Relaxed structures from a DFT study of the 180° domain wall on (10-10) in wurtzite Al0.667Ga0.333N

They can include metastable forms and reference structures, such as a clean host or a free molecule. Learned potentials proposed many of the starting structures, and made any amorphous part.

The alloy with the wall at one place (Al72Ga36N108), relaxed in r2SCAN+rVV10:
216
Lattice="10.0968 0 0.0025 0 9.3794 -0.0007 0.0054 1.5631 24.4404" pbc="T T T"
N 2.786 2.225 0.937
Al 4.737 5.388 0.949
N 7.762 5.386 0.923
N 7.837 8.476 0.925
Al 9.767 2.246 0.965
Al 4.702 2.255 0.957
N 7.854 2.289 0.984
N 2.823 5.387 0.958
Ga 9.752 5.38 0.957
N 2.807 8.541 0.98
Al 4.718 8.51 0.952
Al 9.75 8.524 0.952
N 0.271 0.69 1.831
Al 2.168 0.698 1.817
N 5.275 0.695 1.824
Ga 7.214 0.683 1.818
Ga 2.179 3.814 1.83
N 5.312 3.817 1.82
Al 7.21 3.835 1.811
Al 7.224 6.945 1.811
N 0.225 6.984 1.849
Ga 2.165 6.953 1.832
N 5.336 6.952 1.79
N 0.243 3.788 1.854
N 2.8 0.694 3.601
Al 4.693 0.694 3.622
N 7.861 0.655 3.648
Al 9.744 0.693 3.632
Al 4.709 3.831 3.626
Al 9.731 3.829 3.644
N 7.838 3.869 3.601
Ga 4.711 6.939 3.635
N 7.822 6.941 3.618
Al 9.724 6.942 3.646
N 2.818 3.862 3.667
N 2.77 6.91 3.674
N 0.203 2.262 4.526
Ga 2.158 2.264 4.538
N 5.273 2.26 4.488
Ga 7.226 2.263 4.519
N 0.256 5.382 4.53
Al 7.235 5.392 4.53
N 0.198 8.508 4.528
Ga 2.147 8.512 4.546
N 5.345 8.547 4.511
Al 7.244 8.496 4.53
N 5.337 5.345 4.563
Al 2.162 5.378 4.559
Ga 4.67 2.274 6.333
N 7.877 2.267 6.342
Al 9.765 2.267 6.344
N 2.778 5.384 6.35
Al 4.687 5.383 6.338
N 7.861 5.422 6.315
Al 9.758 5.384 6.336
Ga 4.691 8.497 6.336
N 7.846 8.466 6.323
Al 9.742 8.503 6.337
N 2.723 2.258 6.396
N 2.745 8.512 6.392
N 0.254 0.688 7.203
N 5.302 0.7 7.237
Ga 7.235 0.684 7.245
N 0.26 3.831 7.247
Ga 7.223 3.84 7.247
N 0.28 6.945 7.199
Al 7.22 6.94 7.23
Al 2.148 0.691 7.261
Al 2.164 3.837 7.26
N 5.271 3.862 7.27
Al 2.174 6.937 7.251
N 5.318 6.902 7.259
N 2.78 6.943 9.046
Al 4.689 6.934 9.044
Ga 9.751 6.938 9.049
N 7.801 6.973 9.021
N 2.723 0.696 9.061
Ga 4.683 0.699 9.062
N 7.801 0.692 9.103
Ga 9.748 0.699 9.062
N 2.776 3.825 9.052
Al 4.678 3.833 9.057
N 7.875 3.8 9.074
Al 9.768 3.828 9.057
Al 2.158 2.27 9.934
N 5.338 2.303 9.93
Al 2.17 8.499 9.937
N 5.327 8.469 9.93
Al 7.216 8.501 9.948
N 0.272 2.295 9.971
Al 7.229 2.268 9.951
N 0.284 5.355 9.977
Al 2.186 5.386 9.954
N 5.244 5.384 9.968
Ga 7.203 5.386 9.964
N 0.286 8.506 9.996
N 2.758 2.294 11.717
N 7.854 2.301 11.737
N 2.755 8.47 11.728
N 7.853 8.462 11.727
Ga 4.695 2.277 11.766
Al 9.747 2.265 11.765
N 2.791 5.391 11.76
Al 4.686 5.388 11.781
N 7.867 5.389 11.805
Al 9.756 5.388 11.773
Ga 4.693 8.489 11.769
Al 9.744 8.501 11.779
N 0.272 3.821 12.592
Al 2.185 3.83 12.609
Al 7.236 3.83 12.626
N 5.317 3.862 12.649
N 0.251 6.946 12.636
Al 2.169 6.938 12.62
Al 7.242 6.943 12.638
Ga 2.182 10.077 12.614
Ga 7.263 10.071 12.618
N 5.324 6.908 12.655
N 0.181 10.076 12.653
N 5.274 10.073 12.673
Ga 0.36 3.805 14.528
N 2.348 3.778 14.479
Al 5.402 3.809 14.529
N 7.317 3.808 14.501
Al 0.361 6.973 14.521
N 2.278 6.99 14.499
Al 5.417 6.965 14.534
N 7.331 6.995 14.519
Al 0.353 10.062 14.533
Al 5.395 10.067 14.548
N 7.307 10.037 14.555
N 2.273 10.075 14.556
Al 2.903 2.249 15.397
Ga 7.938 2.248 15.418
N 9.879 2.218 15.442
N 4.803 2.251 15.41
Ga 2.913 5.389 15.366
N 4.852 5.391 15.363
Ga 7.944 5.39 15.384
N 9.879 5.42 15.379
Al 2.893 8.516 15.386
N 4.786 8.508 15.409
Al 7.949 8.513 15.402
N 9.843 8.512 15.408
Al 0.383 2.241 17.228
Al 5.408 2.241 17.214
N 2.284 2.253 17.202
N 7.371 5.343 17.241
Ga 0.381 5.377 17.223
N 2.321 5.352 17.215
Ga 5.429 5.377 17.22
Al 0.373 8.535 17.201
N 2.27 8.55 17.175
Al 5.419 8.531 17.203
N 7.317 8.559 17.184
N 7.304 2.254 17.263
Al 2.887 3.801 18.102
N 4.772 3.775 18.089
Al 7.956 3.795 18.119
N 9.851 3.773 18.134
Ga 2.909 6.965 18.106
N 4.859 6.994 18.127
Ga 7.939 6.97 18.115
N 9.886 6.993 18.102
Al 2.89 10.076 18.096
N 4.798 10.071 18.115
Al 7.938 10.076 18.117
N 9.848 10.073 18.116
Al 0.37 3.8 19.921
N 2.269 3.847 19.883
Ga 5.426 3.808 19.916
N 7.374 3.78 19.907
Ga 0.387 6.965 19.941
Al 5.407 6.967 19.932
N 7.303 6.987 19.947
N 2.26 10.034 19.88
Al 0.355 10.073 19.914
Al 5.424 10.061 19.912
N 7.332 10.069 19.912
N 2.331 6.955 19.959
N 4.841 2.21 20.845
Al 7.955 2.236 20.811
N 9.861 2.25 20.826
Ga 2.894 2.251 20.799
N 9.906 5.345 20.839
Al 2.887 5.373 20.805
N 4.778 5.412 20.789
Ga 7.966 5.386 20.807
Al 2.909 8.524 20.806
N 4.81 8.523 20.83
Al 7.933 8.527 20.821
N 9.824 8.555 20.842
Al 5.431 2.243 22.642
N 7.324 2.218 22.599
Al 0.36 2.253 22.634
N 2.242 2.288 22.63
N 2.275 5.341 22.599
Al 0.383 5.372 22.641
Ga 5.412 5.38 22.631
N 7.342 5.413 22.638
Al 0.345 8.525 22.627
N 2.233 8.52 22.569
Al 5.44 8.525 22.629
N 7.333 8.516 22.615
Al 2.88 3.812 23.497
N 4.802 3.777 23.51
Ga 7.934 3.812 23.49
N 9.923 3.816 23.525
Ga 2.875 6.949 23.467
N 9.85 6.946 23.452
N 4.857 6.991 23.514
Al 7.926 6.965 23.489
Ga 2.875 10.078 23.486
N 4.87 10.07 23.513
Al 7.935 10.061 23.489
N 9.861 10.078 23.505

The alloy with the wall at one place (Al72Ga36N108), relaxed in r2SCAN+rVV10:
216
Lattice="10.0968 0 -0.003 0 9.3794 -0.0006 -0.0078 1.5633 24.4401" pbc="T T T"
N 2.765 2.305 0.929
N 7.824 2.302 0.931
Al 9.74 2.284 0.943
N 2.752 8.467 0.926
Al 4.67 8.502 0.95
N 7.781 8.499 0.896
Ga 9.761 8.492 0.948
Al 4.68 2.276 0.952
N 2.764 5.382 0.99
Al 4.679 5.376 0.97
N 7.854 5.352 0.963
Al 9.771 5.376 0.951
N 0.223 0.733 1.801
Ga 2.155 0.698 1.798
N 5.243 0.699 1.781
Ga 7.184 0.702 1.794
N 0.261 3.821 1.829
Al 2.151 3.826 1.818
N 5.307 3.821 1.828
Al 7.204 3.825 1.811
Al 2.166 6.94 1.832
N 5.242 6.943 1.831
Ga 7.191 6.936 1.824
N 0.273 6.907 1.861
N 2.732 0.656 3.649
Ga 4.671 0.688 3.64
N 7.774 0.66 3.65
Ga 9.715 0.688 3.642
Al 4.68 3.843 3.625
Al 9.726 3.846 3.618
N 2.784 3.863 3.602
N 7.827 3.867 3.599
N 2.767 6.946 3.638
Al 4.67 6.933 3.636
Al 9.736 6.93 3.646
N 7.841 6.941 3.668
N 0.216 2.305 4.517
Ga 2.16 2.275 4.535
Ga 7.189 2.282 4.527
N 0.251 5.379 4.543
Al 2.161 5.387 4.522
N 5.3 5.387 4.529
Al 7.21 5.387 4.533
Al 2.141 8.49 4.525
N 5.325 8.462 4.507
Al 7.212 8.486 4.538
N 5.236 2.304 4.552
N 0.249 8.467 4.555
N 2.793 5.352 6.303
Al 4.699 5.375 6.332
N 7.813 5.374 6.331
Al 9.722 5.381 6.334
N 2.728 8.537 6.307
Ga 4.675 8.492 6.336
N 7.827 8.471 6.325
Al 9.728 8.496 6.341
N 2.767 2.261 6.388
Al 4.668 2.281 6.351
N 7.799 2.304 6.362
Ga 9.736 2.273 6.361
Al 2.142 0.689 7.223
N 5.268 0.726 7.216
Ga 7.203 0.691 7.232
Al 2.164 3.834 7.226
N 5.296 3.826 7.239
Al 7.192 3.84 7.243
Ga 2.136 6.938 7.222
Al 7.215 6.93 7.23
N 0.247 0.653 7.254
N 0.269 3.875 7.274
N 0.184 6.936 7.25
N 5.311 6.905 7.262
N 2.729 0.648 9.014
Al 9.735 0.679 9.049
N 2.823 3.832 8.992
Al 4.709 3.83 9.047
N 7.811 3.828 9.034
Al 9.706 3.841 9.049
N 7.832 6.907 9.024
N 2.8 6.981 9.048
Ga 4.668 0.694 9.064
N 7.852 0.725 9.065
Al 4.687 6.935 9.053
Al 9.719 6.94 9.061
N 0.179 2.267 9.879
Ga 2.163 2.263 9.873
N 5.314 2.291 9.928
Al 7.237 2.272 9.919
N 0.18 5.383 9.945
Ga 2.177 5.385 9.91
N 5.288 5.386 9.915
Al 7.211 5.375 9.909
N 0.225 8.5 9.926
Al 2.151 8.501 9.916
N 5.247 8.472 9.95
Ga 7.23 8.503 9.914
Ga 0.281 2.258 11.823
N 2.253 2.257 11.793
Al 5.407 2.256 11.805
N 7.332 2.262 11.809
N 7.295 5.348 11.787
Al 0.326 5.389 11.825
N 2.235 5.414 11.841
Al 5.38 5.391 11.8
Al 0.33 8.502 11.819
N 2.251 8.478 11.794
Al 5.374 8.503 11.826
N 7.282 8.538 11.852
N 4.811 3.817 12.643
Ga 2.871 3.821 12.692
Al 7.912 3.821 12.675
N 9.798 3.863 12.716
N 4.768 6.94 12.683
Ga 7.921 6.933 12.679
N 9.859 6.949 12.693
Al 2.87 6.951 12.678
N 9.795 10.027 12.713
Ga 2.877 10.067 12.68
N 4.824 10.082 12.682
Al 7.906 10.085 12.685
Al 0.318 3.817 14.51
N 2.213 3.777 14.524
Ga 5.415 3.808 14.494
N 7.367 3.819 14.49
Al 0.342 6.945 14.498
N 2.228 6.949 14.456
Al 5.392 6.947 14.478
N 7.282 6.902 14.516
Al 0.332 10.078 14.503
N 2.22 10.114 14.512
Al 5.399 10.086 14.488
N 7.294 10.121 14.478
N 4.811 8.516 15.337
N 4.755 2.222 15.414
N 9.82 2.25 15.4
Al 2.851 2.254 15.415
Al 7.919 2.263 15.397
Ga 2.846 5.379 15.406
N 4.787 5.411 15.367
Al 7.934 5.374 15.393
N 9.838 5.39 15.394
Ga 2.86 8.516 15.401
Ga 7.925 8.515 15.379
N 9.883 8.51 15.398
Al 0.348 2.257 17.194
N 2.249 2.26 17.211
Al 5.375 2.255 17.202
N 7.278 2.292 17.176
N 7.342 5.346 17.18
Al 0.34 5.374 17.194
Ga 5.395 5.371 17.203
Al 0.361 8.518 17.203
Ga 5.373 8.527 17.198
N 7.309 8.514 17.206
N 2.236 5.376 17.258
N 2.256 8.514 17.255
Al 2.862 3.81 18.109
N 4.758 3.779 18.119
Al 7.911 3.812 18.096
N 9.811 3.813 18.06
Al 2.844 6.942 18.121
N 4.733 6.945 18.097
Ga 7.938 6.935 18.109
N 9.881 6.947 18.063
Al 2.851 10.088 18.12
N 4.751 10.117 18.129
Ga 7.927 10.094 18.111
N 9.886 10.079 18.108
Ga 0.354 3.814 19.905
N 2.306 3.811 19.913
Al 5.372 3.804 19.908
N 7.281 3.85 19.878
N 2.304 6.945 19.932
Ga 0.353 6.951 19.923
Ga 5.383 6.951 19.92
N 7.259 10.044 19.93
Al 0.358 10.075 19.917
N 2.257 10.084 19.92
Al 5.363 10.088 19.917
N 7.338 6.946 19.955
N 9.857 2.224 20.833
Al 2.872 2.254 20.823
N 4.781 2.259 20.831
Ga 7.906 2.263 20.819
N 4.753 5.344 20.797
Al 2.868 5.374 20.807
Al 7.914 5.37 20.8
N 9.802 5.377 20.849
Al 2.856 8.523 20.805
Al 7.924 8.518 20.803
N 4.739 8.55 20.8
N 9.817 8.55 20.822
Al 0.349 2.262 22.636
N 2.242 2.26 22.622
Al 5.376 2.259 22.639
N 2.229 5.339 22.588
N 7.331 5.338 22.59
Al 0.34 5.372 22.637
Ga 5.391 5.364 22.632
Al 0.339 8.518 22.619
Ga 5.386 8.529 22.633
N 7.328 8.546 22.589
N 2.227 8.553 22.588
N 7.268 2.265 22.665
N 9.823 10.077 23.446
Al 2.845 3.814 23.487
N 4.758 3.785 23.517
Al 7.912 3.812 23.494
N 9.835 3.816 23.495
Ga 2.812 6.947 23.483
N 4.802 6.945 23.541
Ga 7.911 6.945 23.472
N 9.911 6.95 23.505
Al 2.838 10.08 23.485
N 4.753 10.111 23.515
Al 7.908 10.084 23.473

The alloy with the wall at one place (Al72Ga36N108), relaxed in r2SCAN+rVV10:
216
Lattice="10.0968 0 0 0 9.3794 0 -0.0151 1.5618 24.4402" pbc="T T T"
N 2.764 2.304 0.929
N 7.822 2.301 0.929
Al 9.738 2.283 0.945
N 2.751 8.466 0.927
N 7.78 8.499 0.894
Ga 9.76 8.491 0.949
Al 4.679 2.275 0.952
N 2.763 5.381 0.99
Al 4.677 5.375 0.971
N 7.852 5.351 0.961
Al 9.769 5.376 0.952
Al 4.669 8.502 0.951
N 0.221 0.732 1.798
Ga 2.153 0.698 1.798
N 5.241 0.699 1.782
Ga 7.182 0.702 1.791
N 0.259 3.821 1.826
Al 2.149 3.825 1.817
N 5.305 3.82 1.829
Al 7.202 3.825 1.808
Al 2.164 6.939 1.832
N 5.239 6.942 1.831
Ga 7.188 6.935 1.82
N 0.271 6.907 1.859
Ga 4.67 0.688 3.643
N 7.772 0.66 3.647
Ga 9.715 0.686 3.644
Al 4.677 3.842 3.627
Al 9.724 3.846 3.62
N 2.781 3.863 3.602
N 7.824 3.867 3.596
N 2.764 6.946 3.64
Al 4.668 6.932 3.638
Al 9.734 6.931 3.647
N 2.73 0.656 3.651
N 7.838 6.939 3.664
N 0.214 2.304 4.511
Ga 2.155 2.274 4.532
Ga 7.181 2.282 4.517
N 0.247 5.38 4.54
Al 2.153 5.386 4.517
N 5.295 5.385 4.529
Al 7.202 5.387 4.525
Al 2.136 8.49 4.522
N 5.322 8.462 4.507
Al 7.207 8.484 4.528
N 5.231 2.304 4.556
N 0.246 8.466 4.555
N 2.796 5.347 6.302
Al 4.69 5.372 6.34
N 7.812 5.375 6.323
Al 9.709 5.385 6.338
N 2.734 8.537 6.307
Ga 4.672 8.493 6.342
N 7.832 8.467 6.314
N 2.769 2.264 6.39
Al 4.659 2.283 6.364
N 7.804 2.306 6.351
Ga 9.73 2.27 6.362
Al 9.724 8.494 6.351
N 0.24 0.654 7.223
Al 2.159 0.691 7.209
N 5.252 0.726 7.197
Ga 7.231 0.689 7.189
Al 2.156 3.832 7.203
N 5.284 3.827 7.223
Al 7.205 3.84 7.214
N 0.244 3.874 7.228
N 0.163 6.934 7.233
Ga 2.159 6.934 7.191
N 5.299 6.905 7.23
Al 7.225 6.929 7.203
Al 0.335 0.685 9.108
N 2.258 0.654 9.088
Ga 5.362 0.686 9.129
N 7.338 0.722 9.116
Al 0.322 3.837 9.109
N 2.235 3.832 9.075
Al 5.404 3.832 9.107
N 7.324 3.826 9.095
Al 0.319 6.939 9.116
Al 5.394 6.937 9.111
N 7.313 6.912 9.088
N 2.23 6.974 9.12
N 9.811 2.259 9.925
Ga 2.875 2.258 9.952
N 4.813 2.303 10.005
Al 7.923 2.275 9.963
Ga 2.88 5.389 9.978
N 4.826 5.382 9.983
Al 7.921 5.373 9.967
N 9.817 5.384 9.996
Al 2.858 8.504 9.976
N 4.753 8.461 10.006
Ga 7.934 8.504 9.979
N 9.875 8.507 9.997
Ga 0.32 2.255 11.787
N 2.252 2.255 11.779
Al 5.428 2.259 11.786
N 7.332 2.261 11.775
N 7.298 5.346 11.757
Al 0.338 5.388 11.794
N 2.231 5.413 11.811
Al 5.404 5.388 11.784
Al 0.358 8.504 11.8
N 2.256 8.477 11.773
Al 5.381 8.499 11.796
N 7.27 8.538 11.81
N 4.826 3.817 12.648
Ga 2.873 3.824 12.702
Al 7.916 3.819 12.678
N 9.812 3.858 12.708
Al 2.869 6.946 12.686
N 4.779 6.937 12.683
Ga 7.922 6.936 12.681
N 9.871 6.949 12.691
N 9.806 10.029 12.709
Ga 2.882 10.066 12.694
N 4.839 10.081 12.679
Al 7.905 10.082 12.683
Al 0.319 3.815 14.501
N 2.217 3.777 14.527
Ga 5.417 3.807 14.494
N 7.372 3.818 14.487
Al 0.343 6.943 14.493
N 2.231 6.947 14.458
Al 5.394 6.947 14.475
N 7.286 6.902 14.513
Al 0.331 10.078 14.496
N 2.222 10.112 14.517
Al 5.402 10.084 14.484
N 7.299 10.12 14.473
N 4.814 8.515 15.338
N 4.759 2.219 15.414
N 9.823 2.249 15.401
Al 2.856 2.253 15.419
Al 7.924 2.261 15.396
Ga 2.851 5.378 15.41
N 4.791 5.411 15.369
Al 7.939 5.373 15.392
N 9.841 5.388 15.394
Ga 2.864 8.514 15.404
Ga 7.93 8.514 15.379
N 9.887 8.509 15.399
Al 0.35 2.256 17.192
N 2.251 2.259 17.212
Al 5.377 2.253 17.202
N 7.281 2.291 17.174
N 7.345 5.345 17.177
Al 0.342 5.373 17.192
Ga 5.398 5.37 17.204
Al 0.363 8.518 17.201
Ga 5.375 8.526 17.198
N 7.312 8.513 17.204
N 2.238 5.375 17.259
N 2.258 8.513 17.256
Al 2.865 3.809 18.111
N 4.761 3.778 18.119
Al 7.913 3.811 18.094
N 9.813 3.812 18.062
Al 2.846 6.941 18.123
N 4.735 6.944 18.098
Ga 7.94 6.934 18.108
N 9.883 6.946 18.065
Al 2.853 10.087 18.121
N 4.753 10.116 18.129
Ga 7.93 10.093 18.11
N 9.888 10.078 18.11
Ga 0.355 3.813 19.904
N 2.307 3.81 19.914
Al 5.373 3.803 19.909
N 7.282 3.85 19.876
N 2.305 6.944 19.932
Ga 0.354 6.95 19.922
Ga 5.384 6.95 19.921
N 7.261 10.043 19.929
Al 0.359 10.074 19.916
N 2.258 10.083 19.92
Al 5.364 10.087 19.917
N 7.34 6.946 19.954
N 9.857 2.223 20.835
Al 2.873 2.253 20.823
N 4.782 2.258 20.831
Ga 7.907 2.262 20.817
N 4.754 5.343 20.797
Al 2.869 5.373 20.808
Al 7.914 5.37 20.799
Al 2.856 8.522 20.805
N 4.74 8.55 20.8
Al 7.925 8.517 20.802
N 9.818 8.549 20.823
N 9.802 5.376 20.851
Al 0.349 2.262 22.635
N 2.242 2.259 22.622
Al 5.376 2.258 22.64
N 2.229 5.338 22.588
N 7.331 5.337 22.588
Al 0.34 5.371 22.636
Ga 5.391 5.363 22.633
Al 0.339 8.518 22.618
Ga 5.386 8.528 22.634
N 7.328 8.546 22.587
N 2.227 8.552 22.588
N 7.267 2.264 22.663
N 9.822 10.076 23.447
Al 2.844 3.813 23.487
N 4.758 3.784 23.517
Al 7.911 3.811 23.492
N 9.834 3.815 23.497
Ga 2.811 6.947 23.483
N 4.802 6.944 23.541
Ga 7.911 6.944 23.469
N 9.91 6.949 23.507
Al 2.838 10.079 23.485
N 4.753 10.111 23.515
Al 7.907 10.083 23.47

The alloy with the wall at one place (Al72Ga36N108), relaxed in r2SCAN+rVV10:
216
Lattice="10.0968 0 0 0 9.3794 0 -0.0151 1.5618 24.4402" pbc="T T T"
N 2.776 2.306 0.934
N 7.834 2.303 0.933
Al 9.75 2.285 0.949
N 2.763 8.468 0.931
N 7.792 8.5 0.899
Al 4.691 2.277 0.956
N 2.775 5.383 0.995
Al 4.689 5.377 0.974
N 7.864 5.353 0.966
Al 9.781 5.377 0.957
Al 4.681 8.503 0.953
Ga 9.772 8.493 0.953
N 0.234 0.734 1.803
Ga 2.166 0.7 1.803
N 5.254 0.701 1.785
Ga 7.195 0.703 1.797
N 0.271 3.822 1.831
Al 2.162 3.827 1.823
N 5.318 3.822 1.832
Al 7.215 3.826 1.814
Al 2.176 6.941 1.837
N 5.252 6.944 1.834
Ga 7.202 6.937 1.827
N 0.283 6.908 1.864
Ga 4.682 0.689 3.644
Ga 9.726 0.689 3.647
Al 4.69 3.844 3.628
Al 9.736 3.847 3.624
N 2.795 3.865 3.606
N 7.838 3.868 3.602
N 2.778 6.947 3.643
Al 4.68 6.934 3.639
N 2.742 0.657 3.654
N 7.784 0.661 3.652
N 7.852 6.942 3.671
Al 9.747 6.932 3.651
N 0.227 2.306 4.519
Ga 2.172 2.276 4.541
Ga 7.2 2.283 4.53
N 0.262 5.38 4.546
Al 2.172 5.388 4.528
N 5.312 5.388 4.532
Al 7.221 5.388 4.536
Al 2.153 8.491 4.531
N 5.335 8.463 4.511
Al 7.223 8.487 4.542
N 5.247 2.305 4.556
N 0.26 8.469 4.558
N 2.804 5.353 6.309
Al 4.708 5.377 6.334
N 7.825 5.375 6.333
Al 9.733 5.382 6.339
N 2.739 8.54 6.313
Ga 4.685 8.493 6.338
N 7.839 8.472 6.326
Al 9.738 8.498 6.345
N 2.778 2.262 6.394
Al 4.678 2.283 6.354
N 7.809 2.306 6.363
Ga 9.746 2.274 6.364
Al 2.155 0.692 7.235
N 5.279 0.727 7.218
Ga 7.218 0.691 7.239
Al 2.179 3.835 7.24
N 5.307 3.829 7.243
Al 7.206 3.841 7.248
Ga 2.153 6.939 7.234
Al 7.23 6.931 7.238
N 0.257 0.654 7.257
N 0.281 3.875 7.276
N 0.197 6.938 7.251
N 5.324 6.905 7.266
N 2.728 0.651 9.027
N 2.824 3.834 9.007
Al 4.719 3.835 9.045
N 7.818 3.826 9.038
Al 9.723 3.837 9.046
N 7.837 6.91 9.029
Ga 4.675 0.695 9.057
N 7.858 0.727 9.068
Al 9.752 0.682 9.051
Al 4.704 6.933 9.053
Al 9.734 6.945 9.056
N 2.807 6.981 9.058
N 0.212 2.268 9.909
Ga 2.156 2.267 9.924
Al 7.216 2.272 9.934
Ga 2.161 5.387 9.947
Al 7.215 5.376 9.935
Al 2.153 8.501 9.948
Ga 7.215 8.508 9.945
N 5.32 2.292 9.952
N 0.208 5.384 9.959
N 5.312 5.387 9.953
N 0.248 8.502 9.956
N 5.273 8.474 9.974
N 2.838 2.261 11.741
Al 4.725 2.259 11.749
N 7.766 2.259 11.741
N 7.846 5.347 11.717
N 2.789 8.473 11.732
Ga 9.709 2.258 11.766
N 2.819 5.417 11.779
Al 4.705 5.391 11.756
Al 9.732 5.389 11.765
Al 4.681 8.504 11.772
N 7.867 8.547 11.779
Al 9.749 8.503 11.766
Ga 2.194 3.825 12.641
N 5.317 3.826 12.583
Al 7.23 3.821 12.617
N 0.239 6.943 12.624
Al 2.167 6.949 12.624
N 5.255 6.948 12.636
Ga 7.243 6.938 12.61
Ga 2.196 10.069 12.627
N 5.288 10.069 12.617
Al 7.212 10.084 12.618
N 0.205 3.853 12.662
N 0.211 10.045 12.66
Al 0.315 3.813 14.544
Ga 5.382 3.81 14.522
N 7.382 3.821 14.495
Al 0.329 6.944 14.52
N 2.233 6.95 14.497
N 7.308 6.905 14.545
Al 5.397 6.95 14.511
Al 0.336 10.084 14.539
Al 5.387 10.082 14.507
N 7.305 10.119 14.497
N 2.228 3.779 14.576
N 2.243 10.114 14.562
N 4.813 8.515 15.346
N 4.759 2.22 15.42
N 9.818 2.25 15.413
Al 2.868 2.255 15.427
Al 7.926 2.265 15.383
Ga 2.856 5.384 15.412
N 4.786 5.416 15.375
Al 7.945 5.369 15.383
N 9.838 5.388 15.401
Ga 2.874 8.512 15.405
Ga 7.938 8.521 15.372
N 9.883 8.513 15.404
Al 0.357 2.258 17.204
N 2.257 2.26 17.222
Al 5.389 2.255 17.21
N 7.288 2.293 17.173
N 7.351 5.345 17.177
Al 0.35 5.376 17.201
Ga 5.408 5.371 17.213
Al 0.372 8.518 17.209
Ga 5.385 8.528 17.208
N 7.319 8.515 17.205
N 2.243 5.378 17.267
N 2.264 8.514 17.264
Al 2.87 3.812 18.116
N 4.767 3.78 18.122
Al 7.919 3.812 18.095
N 9.819 3.814 18.067
Al 2.852 6.943 18.128
N 4.742 6.946 18.102
Ga 7.945 6.936 18.106
N 9.889 6.948 18.069
Al 2.858 10.088 18.127
N 4.76 10.118 18.133
Ga 7.935 10.095 18.109
N 9.894 10.079 18.115
Ga 0.364 3.815 19.91
N 2.316 3.812 19.92
Al 5.382 3.805 19.913
N 7.29 3.851 19.879
N 2.313 6.946 19.939
Ga 0.362 6.952 19.927
Ga 5.393 6.952 19.925
N 7.269 10.045 19.931
Al 0.367 10.075 19.921
N 2.267 10.085 19.927
Al 5.373 10.089 19.922
N 7.348 6.947 19.956
N 9.866 2.225 20.839
Al 2.881 2.255 20.828
N 4.79 2.26 20.835
Ga 7.916 2.264 20.82
N 4.763 5.345 20.801
Al 2.877 5.375 20.813
Al 7.923 5.371 20.801
Al 2.865 8.524 20.811
Al 7.933 8.518 20.804
N 4.749 8.551 20.804
N 9.826 8.551 20.828
N 9.811 5.378 20.856
Al 0.359 2.263 22.639
N 2.251 2.261 22.627
Al 5.386 2.26 22.643
N 2.239 5.34 22.593
N 7.341 5.339 22.592
Al 0.35 5.373 22.64
Ga 5.401 5.365 22.636
Al 0.349 8.519 22.622
Ga 5.396 8.53 22.637
N 7.338 8.547 22.591
N 2.237 8.554 22.593
N 7.277 2.266 22.668
Al 2.855 3.815 23.491
N 4.768 3.786 23.521
Al 7.922 3.812 23.496
N 9.845 3.817 23.501
Ga 2.821 6.948 23.488
N 4.812 6.946 23.544
Ga 7.921 6.946 23.474
N 9.92 6.951 23.511
Al 2.848 10.081 23.49
N 4.763 10.112 23.519
Al 7.918 10.085 23.475
N 9.833 10.078 23.451
